Relaxed structures: amorphous Si75Zr25 oxynitride with 40% N

A learned potential made each cell by melting and quenching, and DFT then relaxed it at 0 K.

A cell of the glass, with its volume free (N24O36Si27Zr9), relaxed in r2SCAN+rVV10:
96
Lattice="10.6919 0 0 0 10.6919 0 0 0 10.6919" pbc="T T T"
Si 3.185 9.944 0.298
O 5.649 4.998 0.388
Si 5.666 0.976 0.774
N 7.314 0.606 0.859
O 2.472 0.46 1.081
Zr 7.294 5.862 1.086
Zr 1.539 6.688 1.127
O 5.88 7.472 1.146
O 3.261 8.483 1.12
O 8.446 4.161 1.163
Zr 10.056 3.127 1.257
O 3.657 3.607 1.268
O 8.948 7.415 1.336
N 9.333 10.005 1.727
Si 4.478 7.579 1.832
O 0.959 4.768 1.879
O 3.633 6.154 2.245
Si 8.125 0.356 2.334
N 4.9 0.993 2.332
O 0.54 7.967 2.287
Si 9.675 8.502 2.412
O 9.106 1.728 2.648
Si 3.985 4.555 2.574
Zr 2.827 1.318 2.764
N 0.808 2.366 2.879
O 5.47 4.267 3.054
O 7.421 5.922 3.15
Si 1.218 3.975 3.341
O 4.613 8.311 3.261
O 2.67 10.262 3.634
N 7.144 0.187 3.723
Si 10.332 1.507 3.789
N 2.913 3.908 3.752
Si 5.536 0.745 3.931
Si 6.684 4.8 4.016
N 8.998 8.498 3.988
O 10.622 10.681 4.201
Si 3.727 9.244 4.252
O 7.526 3.463 4.401
O 0.188 4.523 4.41
O 4.582 1.978 4.642
Zr 7.222 9.066 4.927
N 5.049 10.094 5.034
O 9.739 2.135 5.125
Si 9.95 9.451 5.082
Si 3.376 2.985 5.188
O 5.979 5.376 5.339
O 0.535 8.591 5.5
N 1.967 2.171 5.584
Si 8.416 2.913 5.64
N 3.247 8.374 5.623
O 1.591 6.15 5.795
Si 1.737 7.704 6.11
N 8.695 9.929 6.2
O 7.537 1.756 6.439
Zr 0.438 4.586 6.404
Si 4.681 8.981 6.429
O 3.806 3.862 6.514
N 6.116 8.081 6.497
N 9.09 4.094 6.588
Si 1.738 1.528 7.112
Zr 5.893 6.099 7.138
Si 8.032 0.377 7.288
O 1.455 10.636 7.385
O 5.459 2.337 7.716
N 10.04 6.073 7.708
O 0.559 2.515 7.807
N 1.592 7.956 7.826
Si 4.042 3.016 7.923
N 4.044 9.627 7.897
O 4.148 6.419 7.986
O 3.003 1.797 8.104
Si 8.803 4.94 8.052
N 7.087 4.727 8.21
Si 2.285 9.461 8.204
O 1.687 5.332 8.368
N 6.774 10.623 8.384
N 8.896 1.232 8.505
Si 0.663 6.682 8.57
Zr 7.034 2.687 8.799
Si 5.262 10.284 8.875
Si 10.099 2.305 8.98
Si 3.202 5.59 8.997
O 9.357 3.776 9.205
N 3.908 4.064 9.232
O 9.208 8.86 9.697
O 2.152 9.65 9.794
O 8.226 6.347 9.948
N 0.272 6.894 10.229
O 2.937 6.311 10.395
Si 9.345 7.414 10.39
Zr 8.937 10.681 10.386
N 10.396 1.729 10.541
N 5.69 2.379 10.482
N 4.76 10.456 10.477
Si 4.742 3.739 10.689

A cell of the glass, with its volume free (N24O36Si27Zr9), relaxed in r2SCAN+rVV10:
96
Lattice="10.89 0 0 0 10.89 0 0 0 10.89" pbc="T T T"
O 0.029 5.578 0.091
Zr 9.46 10.065 0.156
O 5.08 4.269 0.415
N 9.301 7.892 0.54
Si 8.193 2.403 0.598
Si 10.82 7.192 0.573
N 0.506 10.124 0.782
Si 5.792 2.9 0.946
O 2.941 9.172 0.9
Si 10.162 4.362 0.981
Si 4.05 5.379 0.995
N 8.905 1.02 1.3
O 2.657 4.602 1.279
O 7.216 3.371 1.614
N 7.795 9.59 1.642
O 4.632 2.207 1.875
O 9.15 5.293 1.852
Si 8.189 7.974 1.855
O 6.915 6.892 2.013
O 0.481 7.39 2.123
N 0.281 3.61 2.159
O 4.504 6.047 2.408
Si 8.002 0.144 2.46
Zr 1.862 9.759 2.493
Si 1.865 4.188 2.62
N 2.367 0.715 2.998
O 6.747 1.033 3.011
Si 3.697 1.805 3.113
Si 5.791 6.625 3.191
N 8.866 7.611 3.491
Si 10.56 7.862 3.534
Si 10.298 3.228 3.605
Zr 8.414 5.272 3.629
O 1.714 5.48 3.567
N 2.596 3.051 3.651
O 8.661 3.147 3.738
N 0.312 9.406 3.885
O 8.628 10.571 3.984
O 5.585 7.975 4.095
Si 1.611 1.713 4.206
N 6.475 5.539 4.339
N 10.82 1.82 4.387
O 2.786 8.954 4.4
Si 6.197 0.96 4.536
N 4.503 1.227 4.523
N 10.298 4.595 4.707
Si 0.807 5.556 4.925
N 0.378 7.186 4.936
O 6.157 10.268 4.904
Zr 7.61 8.919 5.103
Si 1.402 8.544 5.308
Zr 10.246 10.736 5.261
O 2.089 1.191 5.702
N 6.927 1.977 5.697
Zr 4.379 8.532 5.706
Si 3.659 0.952 6.017
Zr 8.987 2.66 6.017
Si 5.889 5.633 5.957
N 4.404 6.448 6.067
O 1.795 5.174 6.177
O 0.688 9.61 6.404
N 8.856 9.49 6.492
O 5.774 4.207 6.682
N 2.313 7.85 6.668
Si 2.87 6.24 6.79
O 7.07 6.473 6.828
Si 5.865 2.619 6.864
O 6.117 8.976 6.906
O 3.717 10.363 6.864
N 9.678 1.045 6.975
O 4.337 2.024 7.005
O 9.196 3.948 7.437
Si 9.097 10.577 7.82
Zr 0.729 8.388 8.162
O 6.478 2.285 8.311
O 10.717 6.625 8.285
O 2.968 5.951 8.406
Si 6.497 9.511 8.419
Si 6.97 6.635 8.488
Si 3.744 9.89 8.572
O 4.233 8.284 8.678
N 7.69 10.75 8.819
O 5.533 6.044 8.903
O 10.125 9.818 8.906
Zr 9.768 4.966 8.994
O 7.084 8.15 9.078
N 5.247 10.595 9.057
Si 4.125 6.736 9.231
N 2.181 9.868 9.159
Si 6.433 1.002 9.303
O 8.081 5.797 9.256
O 0.993 7.897 10.369
N 9.355 3.445 10.709
Si 1.739 9.421 10.721
N 6.625 1.822 10.78
O 3.83 6.559 10.803

A cell of the glass, with its volume free (N24O36Si27Zr9), relaxed in r2SCAN+rVV10:
96
Lattice="10.5816 0 0 0 10.5816 0 0 0 10.5816" pbc="T T T"
N 3.845 1.875 0.06
Si 0.484 3.538 0.075
N 7.831 4.526 0.128
N 3.116 9.755 0.066
Zr 8.298 2.434 0.188
N 7.307 8.402 0.196
N 8.595 0.252 0.312
Si 8.848 7.748 0.58
O 1.956 3.438 0.774
O 6.514 2.193 1.117
O 4.648 7.741 1.096
Zr 2.527 0.81 1.157
N 9.991 2.973 1.238
Zr 2.662 5.349 1.201
Si 3.237 8.582 1.349
O 9.895 8.815 1.424
N 2.013 7.366 1.485
Si 7.825 5.288 1.663
N 8.931 6.549 1.717
Si 9.476 10.383 1.679
O 6.305 5.819 2.002
O 0.344 0.496 2.19
O 0.535 5.083 2.556
Zr 0.315 7.146 2.605
N 3.191 9.811 2.636
Si 10.002 3.845 2.703
N 3.965 4.481 2.685
N 8.328 4.219 2.945
O 2.645 1.955 2.957
O 8.563 10.337 3.106
Si 5.227 5.541 3.186
O 4.379 6.921 3.453
Si 3.708 3.08 3.568
O 5.713 9.919 3.749
O 5.131 2.351 3.757
Zr 1.03 1.325 4.087
N 10.45 2.985 4.135
Si 4.128 9.74 4.068
O 9.514 8.056 4.324
O 6.183 5.017 4.433
N 1.46 7.251 4.372
Si 7.616 4.199 4.521
Si 3.145 7.117 4.539
Si 8.957 9.562 4.481
Zr 6.195 1.06 4.716
O 2.897 3.249 5.023
O 3.633 8.574 5.115
O 10.158 10.527 5.081
O 4.088 0.454 5.203
N 7.46 2.705 5.364
O 3.428 5.759 5.365
N 8.858 5 5.544
Si 10.229 3.898 5.588
O 0.939 4.934 5.6
O 7.826 9.726 5.653
O 1.712 0.58 5.849
Si 2.536 4.562 5.943
Zr 0.043 7.038 5.865
Si 0.504 10.309 6.507
O 5.863 8.438 6.667
O 5.743 1.18 6.773
O 10.411 2.822 6.757
O 8.191 7.349 6.77
O 0.514 8.733 6.751
Si 4.087 0.739 6.865
Si 7.407 8.772 6.97
Si 8.432 5.704 7.128
Zr 7.068 2.721 7.401
O 3.444 1.991 7.609
N 2.664 4.562 7.581
O 3.763 7.02 7.568
N 10.003 5.818 7.697
Si 4.594 8.382 7.681
O 10.477 0.46 7.788
N 3.864 9.957 7.822
N 7.19 4.82 7.856
Si 10.203 2.029 8.179
O 7.743 9.585 8.334
Si 2.902 5.98 8.493
N 8.585 2.227 8.67
O 1.554 6.883 8.778
Si 0.072 6.315 9.146
Zr 2.887 3.176 9.165
N 0.778 2.547 9.314
N 5.139 8.465 9.264
O 5.878 3.193 9.354
Si 6.707 4.767 9.505
Si 4.394 9.974 9.521
O 9.717 7.463 9.816
N 5.884 0.319 9.872
N 3.379 5.206 9.931
O 5.899 6.094 9.89
Si 7.395 9.96 9.954
O 0.349 5.137 10.284
Si 5.493 1.876 10.504
Si 5.784 7.581 10.512

A cell of the glass, with its volume free (N24O36Si27Zr9), relaxed in r2SCAN+rVV10:
96
Lattice="10.6283 0 0 0 10.6283 0 0 0 10.6283" pbc="T T T"
O 10.613 4.561 0.746
O 3.081 6.637 0.725
O 0.503 7.445 0.693
O 2.038 1.242 0.757
Si 3.795 8.165 0.821
Zr 1.42 3.136 0.941
Si 9.205 5.239 1.213
Si 9.572 0.192 1.258
N 2.555 9.172 1.492
N 7.993 4.041 1.584
Zr 5.597 3.657 1.698
N 5.233 8.338 1.697
O 10.592 9.684 1.681
Si 1.027 8.488 1.819
Si 2.613 0.226 1.903
O 5.852 5.65 1.897
Zr 5.891 10.38 1.872
O 8.154 10.28 2.01
O 6.838 1.88 2.125
N 9.85 1.627 2.181
O 4.153 0.621 2.256
O 3.6 3.829 2.29
Si 8.352 2.598 2.455
N 9.221 6.114 2.673
Si 5.275 6.978 2.701
N 1.367 3 3.03
O 1.619 0.368 3.193
O 3.72 6.905 3.262
N 0.928 7.633 3.286
Si 0.567 1.606 3.488
Zr 7.582 5.177 3.609
O 9.077 8.617 3.616
Si 2.677 3.846 3.68
Si 9.926 7.252 3.693
Si 8.14 9.873 3.687
O 6.498 9.754 3.791
O 5.863 3.901 3.878
N 8.526 3.148 4.05
Si 2.277 6.824 3.981
N 6.289 6.872 4.028
O 1.957 5.264 4.062
N 8.283 0.128 5.111
N 0.194 1.456 5.143
N 3.509 3.438 5.155
O 9.641 6.892 5.29
O 2.384 7.487 5.451
Si 5.712 7.486 5.464
Zr 8.839 2.057 5.616
N 4.697 8.903 5.569
Zr 5.497 3.992 5.781
N 7.565 5.256 5.806
Zr 6.436 10.26 5.935
Si 3.04 8.843 6.01
O 1.93 10.048 5.993
Si 8.303 6.844 6.239
N 6.538 2.023 6.31
N 7.122 8.087 6.344
Si 1.026 0.723 6.426
O 5.071 6.311 6.493
Si 2.74 3.224 6.642
O 2.162 1.764 6.998
O 1.58 4.287 7.038
O 9.428 3.654 7.191
Si 8.164 4.677 7.276
O 3.182 8.568 7.613
O 4.048 3.545 7.683
N 10.489 0.473 7.78
N 8.83 6.152 7.838
Si 6.784 2.329 7.953
O 5.789 9.899 7.972
O 6.865 3.999 8.053
Zr 5.222 7.687 8.219
O 8.212 1.804 8.498
Zr 0.397 4.587 8.511
O 5.612 1.756 8.849
O 3.532 0.256 9.003
Si 9.742 1.549 8.977
O 4.121 5.809 9.046
Si 2.886 9.386 9.019
Si 10.346 9.879 9.034
Si 5.171 0.237 9.146
N 1.298 6.42 9.06
Si 4.039 4.114 9.248
N 9.611 8.316 9.18
Si 8.429 7.075 9.263
O 6.859 7.423 9.261
N 1.262 9.254 9.386
O 0.023 2.79 9.471
Si 0.525 7.731 9.732
N 4.037 8.457 9.816
N 2.441 4.209 9.924
Si 2.668 5.945 9.945
N 9.621 0.343 10.188
O 5.076 3.67 10.376
O 8.771 6.089 10.497
O 5.828 10.55 10.561

A cell of the glass, with its volume free (N24O36Si27Zr9), relaxed in r2SCAN+rVV10:
96
Lattice="10.6135 0 0 0 10.6135 0 0 0 10.6135" pbc="T T T"
Si 1.107 0.394 0.015
Si 9.977 2.637 0.087
O 6.22 5.036 0.374
O 9.8 6.794 0.443
Si 5.553 0.634 0.839
N 4.583 7.123 0.938
O 6.924 1.386 1.075
O 2.975 5.137 1.133
O 5.847 9.546 1.156
Si 4.273 8.752 1.293
Si 5.981 6.252 1.413
O 1.402 0.139 1.569
N 7.314 7.324 1.571
O 4.266 0.987 1.653
Si 8.881 6.673 1.749
N 9.703 2.705 1.755
O 8.393 9.876 1.843
Si 7.155 8.933 2.119
O 8.698 5.127 2.295
Zr 8.386 1.26 2.446
Si 2.136 5.542 2.44
O 1.489 7.077 2.368
O 0.79 4.653 2.485
Si 9.931 4.054 2.728
N 3.788 9.221 2.826
Zr 2.639 0.646 2.981
O 5.772 5.683 2.961
O 9.579 7.438 3.01
O 2.85 2.626 3.056
O 7.373 2.506 3.554
Si 0.471 7.469 3.602
N 6.543 9.075 3.748
N 3.05 5.588 3.878
Si 4.823 8.877 4.09
N 0.82 1.11 4.326
Si 4.742 5.667 4.303
O 8.928 10.458 4.35
O 4.862 3.908 4.423
N 9.642 3.929 4.4
Zr 7.25 4.303 4.394
N 0.772 8.875 4.423
Si 3.47 3.049 4.475
Si 10.604 10.338 4.741
O 4.418 7.4 4.81
O 3.982 1.529 4.996
N 0.595 6.277 4.975
Si 7.549 9.717 5.059
Si 2.136 5.392 5.346
N 2.237 3.696 5.489
Si 9.848 5.26 5.515
O 5.923 5.696 5.471
O 8.346 5.894 5.504
N 6.594 0.52 5.611
N 4.404 9.595 5.566
Zr 0.418 2.665 5.717
Si 4.894 0.528 5.905
O 7.176 3.275 6.136
N 8.033 8.681 6.264
Si 7.493 1.69 6.406
O 0.058 10.118 6.417
Zr 1.029 8.086 6.476
Si 3.957 8.11 6.478
N 9.136 1.695 6.565
N 2.738 6.283 6.709
N 10.211 4.489 6.957
Zr 6.939 6.796 7.059
O 5.193 7.677 7.392
N 2.695 8.915 7.371
Si 10.091 0.658 7.512
O 4.563 0.985 7.517
N 0.737 1.783 7.715
Si 8.773 8.753 7.815
Zr 8.58 3.759 7.92
N 10.274 7.83 7.929
O 7.038 1.653 8.018
O 2.434 3.896 8.303
N 7.048 5.089 8.303
Si 2.863 5.494 8.292
O 9.17 10.253 8.408
Si 5.586 1.675 8.683
O 7.725 7.88 8.665
Si 1.594 2.633 8.929
Zr 3.216 10.213 8.921
N 4.34 5.522 9.214
O 5.35 3.11 9.31
Si 5.824 4.71 9.399
N 2.121 6.499 9.555
N 2.314 1.274 9.749
O 5.258 0.533 9.806
O 8.758 3.121 9.779
Zr 0.456 7.64 9.783
O 1.128 9.578 9.817
O 0.691 3.371 10.103
O 10.231 1.025 10.478
Si 3.499 6.15 10.567
O 3.528 9.254 10.595

A cell of the glass, with its volume free (N24O36Si27Zr9), relaxed in r2SCAN+rVV10:
96
Lattice="10.627 0 0 0 10.627 0 0 0 10.627" pbc="T T T"
O 2.32 7.806 0.14
O 9.588 7.239 0.166
N 4.842 8.683 0.326
Si 0.114 2.65 0.564
Si 1.305 10.332 0.572
O 0.552 1.094 0.684
Si 7.679 2.713 0.679
Zr 6.245 10.221 0.799
N 1.477 3.492 0.907
O 0.08 9.335 0.876
Zr 4.263 3.236 1.031
O 6.968 6.144 0.999
O 7.957 9.174 0.982
N 3.343 5.252 1.159
Si 3.408 8.511 1.242
Si 9.393 8.513 1.243
O 6.266 2.918 1.435
O 2.569 9.943 1.537
N 9.214 2.795 1.564
Si 3.812 6.018 2.557
Si 6.617 6.188 2.574
N 5.463 10.486 2.633
N 3.78 7.702 2.685
O 9.594 8.145 2.848
O 3.769 2.332 2.972
N 5.263 5.18 2.959
Si 9.109 2.39 3.221
O 6.481 7.687 3.194
O 7.904 5.595 3.411
Si 4.44 0.884 3.503
O 1.348 7.287 3.62
N 8.413 0.881 3.699
O 7.64 3.173 3.918
Si 0.182 8.377 3.912
O 3.04 5.384 4.035
Zr 5.147 8.841 4.097
N 0.603 9.998 4.201
O 5.566 1.811 4.44
N 3.55 10.411 4.417
N 10.202 2.654 4.5
Zr 4.474 3.785 4.493
Si 7.194 1.65 4.625
Si 7.623 4.664 4.675
Si 1.736 6.134 4.71
O 0.598 5.041 4.773
Si 2.039 10.305 5.088
Zr 9.91 0.684 5.324
Si 10.309 3.988 5.55
O 6.188 4.64 5.461
N 10.373 7.685 5.54
O 8.814 4.65 5.732
O 7.648 7.079 5.723
O 1.738 1.154 5.816
Si 8.809 8.112 5.785
O 6.102 9.843 5.753
O 4.7 7.585 5.876
N 8.709 9.684 6.041
N 7.607 1.528 6.243
N 3.65 3.14 6.303
N 2.072 6.764 6.27
O 1.817 9.329 6.425
Si 7.312 10.468 6.596
Si 0.947 7.973 6.752
Si 2.812 1.798 6.917
Zr 6.221 6.452 6.978
Si 3.548 7.15 6.973
N 0.129 3.752 7.184
O 4.264 5.742 7.381
O 9.964 1.158 7.455
O 3.843 0.777 7.673
Si 0.303 2.282 8.07
Zr 4.672 3.867 8.085
O 1.853 2.005 8.228
O 6.545 4.833 8.164
O 7.634 10.567 8.208
N 3.56 8.138 8.391
Zr 7.973 1.835 8.475
O 5.848 2.108 8.497
N 0.691 7.966 8.472
N 9.32 5.846 8.65
Si 10.423 4.534 8.702
N 6.338 7.435 8.754
Si 4.799 0.903 8.986
O 5.485 10.063 9.049
Si 2.141 8.525 9.291
Si 5.067 8.455 9.28
N 10.168 2.924 9.487
Si 10.518 6.781 9.479
N 0.994 5.44 9.611
N 3.582 3.897 9.712
O 1.881 10.093 9.669
Zr 7.502 5.834 9.757
O 7.728 3.746 10.048
O 7.587 1.244 10.524
O 4.513 1.27 10.555
Si 2.21 4.677 10.624
